Relaxed structures from a DFT study of PF5 adsorbed on bare Cu(111)

They can include metastable forms and reference structures, such as a clean host or a free molecule. Learned potentials proposed many of the starting structures, and made any amorphous part.

A slab (64 Cu, 5 F and 1 P atoms), relaxed in r2SCAN+rVV10 with the first 32 atoms held:
70
Lattice="10.07 0 0 -5.035 8.7209 0 0 0 27" pbc="T T F"
Cu 0 1.454 5
Cu 2.518 1.454 5
Cu 5.035 1.454 5
Cu 7.553 1.454 5
Cu -1.259 3.634 5
Cu 1.259 3.634 5
Cu 3.776 3.634 5
Cu 6.294 3.634 5
Cu -2.518 5.814 5
Cu 0 5.814 5
Cu 2.518 5.814 5
Cu 5.035 5.814 5
Cu -3.776 7.994 5
Cu -1.259 7.994 5
Cu 1.259 7.994 5
Cu 3.776 7.994 5
Cu 1.259 0.727 7.056
Cu 3.776 0.727 7.056
Cu 6.294 0.727 7.056
Cu 8.811 0.727 7.056
Cu 0 2.907 7.056
Cu 2.518 2.907 7.056
Cu 5.035 2.907 7.056
Cu 7.553 2.907 7.056
Cu -1.259 5.087 7.056
Cu 1.259 5.087 7.056
Cu 3.776 5.087 7.056
Cu 6.294 5.087 7.056
Cu -2.518 7.267 7.056
Cu 0 7.267 7.056
Cu 2.518 7.267 7.056
Cu 5.035 7.267 7.056
Cu 2.481 0.022 9.098
Cu 4.999 0.021 9.097
Cu 7.516 0.021 9.097
Cu 10.033 0.021 9.097
Cu 1.222 2.202 9.098
Cu 3.74 2.202 9.099
Cu 6.257 2.202 9.099
Cu 8.775 2.2 9.095
Cu -0.035 4.383 9.095
Cu 2.48 4.382 9.098
Cu 4.998 4.382 9.099
Cu 7.515 4.382 9.097
Cu -1.294 6.563 9.097
Cu 1.222 6.562 9.098
Cu 3.739 6.562 9.097
Cu 6.257 6.562 9.098
Cu -0.045 1.48 11.128
Cu 2.471 1.481 11.129
Cu 4.989 1.48 11.128
Cu 7.508 1.48 11.127
Cu -1.301 3.66 11.117
Cu 1.212 3.661 11.13
Cu 3.728 3.66 11.127
Cu 6.248 3.661 11.129
Cu -2.562 5.842 11.124
Cu -0.045 5.84 11.129
Cu 2.471 5.841 11.129
Cu 4.987 5.844 11.126
Cu -3.822 8.022 11.128
Cu -1.304 8.022 11.128
Cu 1.213 8.021 11.129
Cu 3.73 8.022 11.129
F 6.177 4.017 14.136
F -2.368 5.617 14.209
F 8.104 2.944 14.278
P 7.551 4.244 14.903
F -1.144 4.471 15.647
F 6.813 4.17 16.254

A slab (64 Cu, 5 F and 1 P atoms), relaxed in r2SCAN+rVV10 with the first 32 atoms held:
70
Lattice="10.07 0 0 -5.035 8.7209 0 0 0 27" pbc="T T F"
Cu 0 1.454 5
Cu 2.518 1.454 5
Cu 5.035 1.454 5
Cu 7.553 1.454 5
Cu -1.259 3.634 5
Cu 1.259 3.634 5
Cu 3.776 3.634 5
Cu 6.294 3.634 5
Cu -2.518 5.814 5
Cu 0 5.814 5
Cu 2.518 5.814 5
Cu 5.035 5.814 5
Cu -3.776 7.994 5
Cu -1.259 7.994 5
Cu 1.259 7.994 5
Cu 3.776 7.994 5
Cu 1.259 0.727 7.056
Cu 3.776 0.727 7.056
Cu 6.294 0.727 7.056
Cu 8.811 0.727 7.056
Cu 0 2.907 7.056
Cu 2.518 2.907 7.056
Cu 5.035 2.907 7.056
Cu 7.553 2.907 7.056
Cu -1.259 5.087 7.056
Cu 1.259 5.087 7.056
Cu 3.776 5.087 7.056
Cu 6.294 5.087 7.056
Cu -2.518 7.267 7.056
Cu 0 7.267 7.056
Cu 2.518 7.267 7.056
Cu 5.035 7.267 7.056
Cu 2.479 0.021 9.096
Cu 4.999 0.021 9.098
Cu 7.516 0.021 9.1
Cu 10.033 0.021 9.098
Cu 1.221 2.201 9.097
Cu 3.74 2.201 9.098
Cu 6.257 2.201 9.098
Cu 8.774 2.2 9.098
Cu -0.037 4.38 9.096
Cu 2.481 4.381 9.098
Cu 4.998 4.381 9.099
Cu 7.515 4.38 9.098
Cu -1.296 6.561 9.095
Cu 1.223 6.562 9.098
Cu 3.74 6.562 9.098
Cu 6.256 6.561 9.097
Cu -0.046 1.479 11.128
Cu 2.47 1.48 11.126
Cu 4.988 1.481 11.127
Cu 7.506 1.48 11.129
Cu -1.306 3.659 11.127
Cu 1.213 3.659 11.126
Cu 3.73 3.66 11.129
Cu 6.247 3.66 11.13
Cu -2.565 5.84 11.126
Cu -0.047 5.839 11.12
Cu 2.472 5.84 11.128
Cu 4.989 5.84 11.13
Cu -3.824 8.02 11.127
Cu -1.306 8.02 11.121
Cu 1.212 8.02 11.132
Cu 3.73 8.02 11.129
F -1.484 8.054 14.147
F -0.14 5.683 14.156
F 0.665 7.707 14.507
P -0.677 6.947 14.867
F -2.025 6.184 15.184
F -0.391 7.115 16.371

A slab (64 Cu, 5 F and 1 P atoms), relaxed in r2SCAN+rVV10 with the first 32 atoms held:
70
Lattice="10.07 0 0 -5.035 8.7209 0 0 0 27" pbc="T T F"
Cu 0 1.454 5
Cu 2.518 1.454 5
Cu 5.035 1.454 5
Cu 7.553 1.454 5
Cu -1.259 3.634 5
Cu 1.259 3.634 5
Cu 3.776 3.634 5
Cu 6.294 3.634 5
Cu -2.518 5.814 5
Cu 0 5.814 5
Cu 2.518 5.814 5
Cu 5.035 5.814 5
Cu -3.776 7.994 5
Cu -1.259 7.994 5
Cu 1.259 7.994 5
Cu 3.776 7.994 5
Cu 1.259 0.727 7.056
Cu 3.776 0.727 7.056
Cu 6.294 0.727 7.056
Cu 8.811 0.727 7.056
Cu 0 2.907 7.056
Cu 2.518 2.907 7.056
Cu 5.035 2.907 7.056
Cu 7.553 2.907 7.056
Cu -1.259 5.087 7.056
Cu 1.259 5.087 7.056
Cu 3.776 5.087 7.056
Cu 6.294 5.087 7.056
Cu -2.518 7.267 7.056
Cu 0 7.267 7.056
Cu 2.518 7.267 7.056
Cu 5.035 7.267 7.056
Cu 2.481 0.02 9.097
Cu 4.998 0.021 9.098
Cu 7.516 0.021 9.098
Cu 10.033 0.021 9.098
Cu 1.222 2.201 9.1
Cu 3.74 2.201 9.098
Cu 6.257 2.202 9.098
Cu 8.774 2.201 9.098
Cu -0.037 4.381 9.099
Cu 2.48 4.38 9.097
Cu 4.999 4.382 9.097
Cu 7.515 4.382 9.097
Cu -1.296 6.562 9.097
Cu 1.221 6.563 9.095
Cu 3.742 6.563 9.095
Cu 6.257 6.562 9.098
Cu -0.048 1.478 11.126
Cu 2.473 1.478 11.126
Cu 4.989 1.48 11.129
Cu 7.506 1.48 11.129
Cu -1.307 3.66 11.127
Cu 1.212 3.66 11.13
Cu 3.731 3.661 11.125
Cu 6.247 3.661 11.129
Cu -2.564 5.841 11.129
Cu -0.047 5.842 11.125
Cu 2.473 5.844 11.114
Cu 4.988 5.841 11.128
Cu -3.822 8.02 11.129
Cu -1.305 8.021 11.129
Cu 1.213 8.022 11.128
Cu 3.73 8.02 11.13
F 1.236 3.541 14.103
F 3.337 4.208 14.275
F 1.113 5.742 14.267
P 2.009 4.666 14.919
F 2.783 5.792 15.712
F 1.558 4.02 16.243

A slab (64 Cu, 5 F and 1 P atoms), relaxed in r2SCAN+rVV10 with the first 32 atoms held:
70
Lattice="10.07 0 0 -5.035 8.7209 0 0 0 27" pbc="T T F"
Cu 0 1.454 5
Cu 2.518 1.454 5
Cu 5.035 1.454 5
Cu 7.553 1.454 5
Cu -1.259 3.634 5
Cu 1.259 3.634 5
Cu 3.776 3.634 5
Cu 6.294 3.634 5
Cu -2.518 5.814 5
Cu 0 5.814 5
Cu 2.518 5.814 5
Cu 5.035 5.814 5
Cu -3.776 7.994 5
Cu -1.259 7.994 5
Cu 1.259 7.994 5
Cu 3.776 7.994 5
Cu 1.259 0.727 7.056
Cu 3.776 0.727 7.056
Cu 6.294 0.727 7.056
Cu 8.811 0.727 7.056
Cu 0 2.907 7.056
Cu 2.518 2.907 7.056
Cu 5.035 2.907 7.056
Cu 7.553 2.907 7.056
Cu -1.259 5.087 7.056
Cu 1.259 5.087 7.056
Cu 3.776 5.087 7.056
Cu 6.294 5.087 7.056
Cu -2.518 7.267 7.056
Cu 0 7.267 7.056
Cu 2.518 7.267 7.056
Cu 5.035 7.267 7.056
Cu 2.492 0.015 9.109
Cu 5.001 0.009 9.122
Cu 7.507 0.013 9.108
Cu 10.035 0.025 9.086
Cu 1.22 2.205 9.096
Cu 3.742 2.197 9.092
Cu 6.259 2.198 9.09
Cu 8.778 2.205 9.093
Cu -0.038 4.388 9.099
Cu 2.478 4.379 9.096
Cu 5 4.38 9.095
Cu 7.521 4.38 9.097
Cu -1.294 6.565 9.103
Cu 1.221 6.562 9.1
Cu 3.74 6.563 9.094
Cu 6.263 6.561 9.099
Cu -0.045 1.481 11.123
Cu 2.467 1.492 11.114
Cu 4.993 1.495 11.113
Cu 7.512 1.487 11.116
Cu -1.307 3.647 11.126
Cu 1.215 3.656 11.129
Cu 3.737 3.655 11.123
Cu 6.244 3.652 11.123
Cu -2.581 5.824 11.117
Cu -0.047 5.846 11.138
Cu 2.498 5.827 11.104
Cu 4.993 5.836 11.122
Cu -3.839 8.024 11.114
Cu 3.75 8.024 11.114
Cu -1.325 8.031 11.159
Cu 1.244 8.026 11.162
F 1.13 7.405 13.306
F -1.203 7.569 13.285
P -0.118 6.285 13.489
F 0.966 5.08 13.628
F -1.376 5.251 13.584
F -0.125 6.539 15.033

A slab (64 Cu, 5 F and 1 P atoms), relaxed in rev-vdW-DF2 with the first 32 atoms held:
70
Lattice="10.204 0 0 -5.102 8.8369 0 0 0 27.3591" pbc="T T F"
Cu 0 1.473 5.066
Cu 2.551 1.473 5.066
Cu 5.102 1.473 5.066
Cu 7.653 1.473 5.066
Cu -1.276 3.682 5.066
Cu 1.276 3.682 5.066
Cu 3.826 3.682 5.066
Cu 6.378 3.682 5.066
Cu -2.551 5.891 5.066
Cu 0 5.891 5.066
Cu 2.551 5.891 5.066
Cu 5.102 5.891 5.066
Cu -3.826 8.1 5.066
Cu -1.276 8.1 5.066
Cu 1.276 8.1 5.066
Cu 3.826 8.1 5.066
Cu 1.276 0.737 7.15
Cu 3.826 0.737 7.15
Cu 6.378 0.737 7.15
Cu 8.928 0.737 7.15
Cu 0 2.946 7.15
Cu 2.551 2.946 7.15
Cu 5.102 2.946 7.15
Cu 7.653 2.946 7.15
Cu -1.276 5.155 7.15
Cu 1.276 5.155 7.15
Cu 3.826 5.155 7.15
Cu 6.378 5.155 7.15
Cu -2.551 7.364 7.15
Cu 0 7.364 7.15
Cu 2.552 7.364 7.15
Cu 5.102 7.364 7.15
Cu 2.517 0.019 9.216
Cu 5.068 0.019 9.215
Cu 7.621 0.02 9.215
Cu 10.171 0.019 9.217
Cu 1.242 2.228 9.216
Cu 3.793 2.228 9.216
Cu 6.345 2.228 9.217
Cu 8.896 2.228 9.217
Cu -0.033 4.437 9.217
Cu 2.518 4.436 9.215
Cu 5.069 4.437 9.217
Cu 7.62 4.437 9.217
Cu -1.309 6.647 9.217
Cu 1.242 6.646 9.214
Cu 3.795 6.647 9.215
Cu 6.345 6.647 9.217
Cu -0.04 1.495 11.278
Cu 2.511 1.496 11.277
Cu 5.062 1.496 11.276
Cu 7.613 1.495 11.277
Cu -1.315 3.704 11.277
Cu 1.236 3.704 11.275
Cu 3.787 3.704 11.276
Cu 6.337 3.705 11.278
Cu -2.591 5.914 11.277
Cu -0.04 5.914 11.275
Cu 2.512 5.914 11.269
Cu 5.062 5.914 11.277
Cu -3.867 8.123 11.278
Cu -1.316 8.124 11.275
Cu 1.237 8.124 11.269
Cu 3.786 8.123 11.277
F 2.324 5.699 14.564
F 0.105 5.938 14.601
F 0.903 8.022 14.568
P 1.349 6.697 15.263
F 2.595 7.458 15.909
F 0.804 6.362 16.684

A slab (64 Cu, 5 F and 1 P atoms), relaxed in vdW-DF2 with the first 32 atoms held:
70
Lattice="10.6168 0 0 -5.3084 9.1944 0 0 0 28.4661" pbc="T T F"
Cu 0 1.533 5.271
Cu 2.655 1.533 5.271
Cu 5.308 1.533 5.271
Cu 7.963 1.533 5.271
Cu -1.327 3.831 5.271
Cu 1.327 3.831 5.271
Cu 3.981 3.831 5.271
Cu 6.636 3.831 5.271
Cu -2.655 6.13 5.271
Cu 0 6.13 5.271
Cu 2.655 6.13 5.271
Cu 5.308 6.13 5.271
Cu -3.981 8.428 5.271
Cu -1.327 8.428 5.271
Cu 1.327 8.428 5.271
Cu 3.981 8.428 5.271
Cu 1.327 0.766 7.439
Cu 3.981 0.766 7.439
Cu 6.636 0.766 7.439
Cu 9.289 0.766 7.439
Cu 0 3.065 7.439
Cu 2.655 3.065 7.439
Cu 5.308 3.065 7.439
Cu 7.963 3.065 7.439
Cu -1.327 5.363 7.439
Cu 1.327 5.363 7.439
Cu 3.981 5.363 7.439
Cu 6.636 5.363 7.439
Cu -2.655 7.662 7.439
Cu 0 7.662 7.439
Cu 2.655 7.662 7.439
Cu 5.308 7.662 7.439
Cu 2.631 0.013 9.588
Cu 5.285 0.014 9.585
Cu 7.942 0.014 9.585
Cu 10.595 0.013 9.588
Cu 1.305 2.31 9.588
Cu 3.959 2.311 9.588
Cu 6.614 2.312 9.589
Cu 9.268 2.312 9.589
Cu -0.023 4.609 9.589
Cu 2.632 4.608 9.586
Cu 5.286 4.61 9.589
Cu 7.94 4.61 9.59
Cu -1.35 6.909 9.589
Cu 1.304 6.907 9.584
Cu 3.961 6.909 9.585
Cu 6.614 6.909 9.589
Cu -0.022 1.544 11.744
Cu 2.632 1.545 11.744
Cu 5.286 1.545 11.742
Cu 7.941 1.545 11.743
Cu -1.349 3.843 11.743
Cu 1.306 3.843 11.741
Cu 3.959 3.843 11.742
Cu 6.613 3.843 11.744
Cu -2.677 6.142 11.743
Cu -0.022 6.142 11.739
Cu 2.634 6.142 11.729
Cu 5.286 6.142 11.743
Cu -4.004 8.441 11.744
Cu -1.35 8.442 11.74
Cu 1.307 8.442 11.726
Cu 3.959 8.44 11.742
F 2.527 6.1 15.038
F 1.141 8.475 15.025
F 0.29 6.387 15.117
P 1.578 7.142 15.747
F 2.867 7.899 16.359
F 1.05 6.843 17.199

The free adsorbate (5 F and 1 P atoms), relaxed in rev-vdW-DF2:
6
pbc="F F F"
P 0 0 0
F -1.194 0.041 -1.002
F -0.837 -0.965 0.958
F 0.095 1.054 1.145
F 1.1 -1.096 -0.144
F 0.836 0.966 -0.957

The free adsorbate (5 F and 1 P atoms), relaxed in vdW-DF2:
6
pbc="F F F"
P 0 0 0
F -1.206 0.042 -1.012
F -0.846 -0.977 0.97
F 0.095 1.064 1.156
F 1.111 -1.107 -0.145
F 0.847 0.978 -0.969
